Relaxed surfaces of Sr2YTaO6 (P21/c)

Miller indices refer to the conventional cell with roughly a = 5.8 Å, b = 5.9 Å, c = 10.1 Å, beta = 125.0°. A slab's termination, or an adsorbate's site, needn't be the most stable one. Unless it was free, the lattice is the bulk crystal's, which may come from another functional.

A (001) slab (24 O, 8 Sr, 4 Ta and 4 Y atoms), relaxed in r2SCAN with the first 17 atoms held:
40
Lattice="5.8077 0 0 0 5.8839 0 0 0 30.3287" pbc="T T F"
Y 0.028 0 12.192
Ta 2.932 2.942 12.192
O 1.346 4.103 12.53
O 1.804 1.33 12.561
O 3.408 3.082 14.126
Sr 0.084 2.729 14.251
Sr 2.891 5.671 14.257
O 5.375 0.14 14.382
O 1.171 4.272 15.947
O 1.629 1.161 15.978
Ta 0.043 0 16.316
Y 2.947 2.942 16.316
O 4.722 1.612 16.685
O 4.264 4.723 16.654
O 0.518 5.744 18.249
Sr 3.002 0.213 18.374
Sr 0.001 3.155 18.38
O 1.19 4.412 7.73
O 1.436 1.316 7.88
Y 2.868 3.001 8.04
Ta 0.104 0.013 8.254
O 4.519 1.453 8.389
O 4.358 4.608 8.453
Sr 3.025 0.192 10.048
Sr 5.755 3.059 9.994
O 0.525 5.783 10.064
O 2.484 2.859 10.207
O 4.508 1.77 11.817
O 4.066 4.553 11.833
O 2.515 2.806 18.513
O 4.598 1.843 20.176
O 4.017 4.61 20.155
Ta 2.93 2.921 20.479
Y 0.077 5.853 20.48
O 1.277 4 20.747
O 1.903 1.248 20.775
Sr 5.735 2.642 22.346
O 3.338 3.117 22.392
Sr 3.095 5.632 22.352
O 5.423 0.225 22.598

A (10-1) slab (24 O, 8 Sr, 4 Ta and 4 Y atoms), relaxed in r2SCAN:
40
Lattice="5.8839 0 0 0 8.2467 0 0 0 26.7447" pbc="T T F"
O 2.107 8.2 8.052
O 1.753 4.174 8.204
O 5.618 2.258 8.563
Sr 3.075 2.058 8.758
Y 0.249 0.049 8.923
Sr 3.09 6.176 8.931
O 5.674 6.021 9.041
Ta 0.159 4.068 9.17
O 4.154 3.975 10.028
O 4.14 0.259 10.349
O 1.235 0.323 10.832
O 0.951 3.859 10.841
O 2.709 6.317 11.424
Y 2.965 4.15 11.881
Ta 2.938 8.246 11.864
Sr 5.646 1.959 11.968
Sr 0.167 6.226 11.985
O 3.039 1.949 12.317
O 4.501 7.889 13.063
O 4.671 4.474 13.246
O 1.729 7.926 13.499
O 1.559 4.511 13.682
O 0.097 2.205 14.428
Sr 2.704 2.194 14.776
Sr 3.109 6.174 14.759
Y 0.023 0.004 14.864
Ta 5.88 4.154 14.881
O 5.651 6.083 15.321
O 3.893 0.294 15.904
O 4.177 3.831 15.912
O 1.198 3.895 16.395
O 1.212 0.178 16.717
Ta 3.101 0.085 17.574
O 2.732 6.38 17.703
Y 3.191 4.105 17.822
Sr 0.149 6.225 17.814
Sr 0.133 2.096 17.986
O 2.676 1.896 18.182
O 4.695 8.227 18.541
O 5.049 4.2 18.693

A (010) slab (24 O, 8 Sr, 4 Ta and 4 Y atoms), relaxed in r2SCAN:
40
Lattice="5.8077 0 0 -0.0285 8.2467 0 0 0 26.8852" pbc="T T F"
O 4.927 4.06 8.064
O 4.585 0.114 8.164
O 2.463 1.877 8.759
Sr 5.715 6.189 8.811
Y 3.073 4.049 8.954
Sr 0.044 2.077 9.083
O 3.01 6.326 9.084
Ta 3.046 0.07 9.215
O 1.147 8.029 10.018
O 1.12 4.418 10.354
O 3.882 0.313 10.855
O 4.119 3.821 10.865
O 0.414 2.178 11.834
Sr 2.83 6.087 11.776
Y 0.06 0.004 11.932
Ta 0.008 4.107 11.92
O 5.339 6.062 12.032
Sr 2.929 2.121 12.309
O 1.561 4.425 13.135
O 1.738 7.896 13.283
O 4.656 3.773 13.602
O 4.48 0.302 13.751
Sr 0.011 6.244 14.576
O 2.45 1.938 14.853
Y 2.949 4.128 14.953
Ta 2.898 8.23 14.966
Sr 5.748 1.964 15.11
O 3.304 6.301 15.051
O 0.964 4.436 16.03
O 1.201 7.944 16.02
O 4.038 0.294 16.532
O 4.065 3.906 16.868
Ta 0.128 4.193 17.67
O 0.12 2.202 17.801
Sr 2.933 6.2 17.802
Y 0.155 8.172 17.931
Sr 2.825 2.066 18.074
O 5.352 6 18.126
O 1.666 4.237 18.722
O 2.009 8.183 18.821

A (11-1) slab (36 O, 12 Sr, 6 Ta and 6 Y atoms), relaxed in r2SCAN with the first 20 atoms held:
60
Lattice="8.2467 0 0 0.02 8.2674 0 0 0 26.3497" pbc="T T F"
O 6.342 7.984 11.833
O 3.778 6.021 11.937
O 2.208 3.651 12.03
O 0.363 6.272 11.951
Y 0.02 4.08 12.265
Ta 4.143 4.08 12.265
Ta 0.03 8.214 12.265
Y 4.153 8.214 12.265
O 6.079 4.509 12.5
O 7.924 1.887 12.58
O 4.508 2.139 12.594
O 1.945 0.175 12.698
Sr 2.095 6.237 14.148
Sr 2.079 2.172 14.217
O 3.811 4.369 14.211
O 7.912 7.86 14.202
Sr 6.208 1.8 14.447
O 0.395 4.38 14.462
Sr 6.212 6.002 14.516
O 4.496 7.871 14.454
O 6.4 4.168 7.657
O 4.076 1.879 7.858
O 0.169 2.188 8.013
O 2.243 8.045 7.996
Y 4.215 4.094 8.084
Y 0.034 8.259 8.141
Ta 4.103 0.03 8.349
Ta 8.173 4.077 8.31
O 1.949 4.205 8.407
O 6.076 0.026 8.533
O 8.213 6.057 8.55
O 4.257 6.301 8.498
Sr 2.059 2.152 9.925
Sr 2.079 6.23 9.964
O 7.812 3.803 10.124
O 3.813 0.379 10.153
Sr 6.2 6.09 10.167
O 0.333 0.31 10.298
Sr 6.198 1.861 10.321
O 4.456 3.796 10.253
O 3.725 1.838 16.135
O 0.427 2.101 16.148
O 6.347 3.737 16.063
O 2.238 7.706 16.155
Ta 0.062 4.04 16.434
Y 0.024 8.166 16.428
Ta 4.178 8.168 16.422
Y 4.12 4.035 16.45
O 6.078 0.394 16.599
O 7.893 5.976 16.674
O 4.589 6.223 16.701
O 1.964 4.345 16.897
Sr 2.063 1.952 18.213
O 3.819 0.093 18.343
Sr 2.101 6.469 18.269
Sr 6.208 2.015 18.4
O 7.92 3.761 18.357
Sr 6.222 5.653 18.427
O 0.486 0.085 18.544
O 4.629 3.808 18.575
